Relaxed surfaces of Ta4Nb3Pt (P4/mmm)

Miller indices refer to the conventional cell with roughly a = 6.5 Å, c = 3.3 Å. A slab's termination, or an adsorbate's site, needn't be the most stable one. Unless it was free, the lattice is the bulk crystal's, which may come from another functional.

A (110) slab with CO added as an adsorbate (CNb12OPt4Ta16), relaxed in RPBE with the first 16 atoms held:
34
Lattice="6.713 0 0 0 9.2787 0 0 0 21.8714" pbc="T T F"
Nb 1.678 0 6.204
Nb 5.035 0 6.204
Ta 0 2.318 6.329
Ta 3.357 2.318 6.329
Ta 0 6.961 6.329
Ta 3.357 6.961 6.329
Pt 1.678 4.639 6.392
Pt 5.035 4.639 6.392
Ta 0 0 8.507
Ta 3.357 0 8.507
Nb 1.678 2.32 8.52
Nb 5.035 2.32 8.52
Ta 0 4.639 8.532
Ta 3.357 4.639 8.532
Nb 1.678 6.959 8.52
Nb 5.035 6.959 8.52
Pt 1.757 0 10.788
Pt 4.974 0 10.765
Nb 5.043 4.639 10.842
Ta 0.001 2.313 10.883
Ta 3.359 2.33 10.893
Nb 1.683 4.639 10.863
Ta 3.359 6.949 10.893
Ta 0.001 6.965 10.883
Ta 6.666 0 12.987
Nb 5.031 2.37 13.143
Ta 0.016 4.639 13.089
Ta 3.376 4.639 13.075
Nb 5.031 6.908 13.143
Ta 3.395 0 13.167
Nb 1.663 2.32 13.165
Nb 1.663 6.959 13.165
C 1.447 0 14.333
O 2.536 0 15.077

A (110) slab with CO added as an adsorbate (CNb12OPt4Ta16), relaxed in RPBE with the first 16 atoms held:
34
Lattice="6.713 0 0 0 9.2787 0 0 0 21.8714" pbc="T T F"
Nb 1.678 0 6.204
Nb 5.035 0 6.204
Ta 0 2.318 6.329
Ta 3.357 2.318 6.329
Ta 0 6.961 6.329
Ta 3.357 6.961 6.329
Pt 1.678 4.639 6.392
Pt 5.035 4.639 6.392
Ta 0 0 8.507
Ta 3.357 0 8.507
Nb 1.678 2.32 8.52
Nb 5.035 2.32 8.52
Ta 0 4.639 8.532
Ta 3.357 4.639 8.532
Nb 1.678 6.959 8.52
Nb 5.035 6.959 8.52
Pt 1.611 0.001 10.775
Nb 5.023 4.65 10.844
Pt 5.104 9.275 10.763
Ta 3.35 2.322 10.898
Ta 6.701 2.34 10.905
Nb 1.67 4.639 10.869
Ta 0 6.947 10.888
Ta 3.352 6.964 10.875
Ta 3.415 0.018 12.971
Ta 6.667 0.007 13.114
Ta 3.338 4.652 13.092
Ta 6.692 4.686 13.081
Nb 1.661 2.327 13.235
Nb 5.013 2.425 13.154
Nb 5.043 6.948 13.154
Nb 1.693 7.008 13.152
C 1.912 0.211 14.294
O 0.845 0.691 14.932
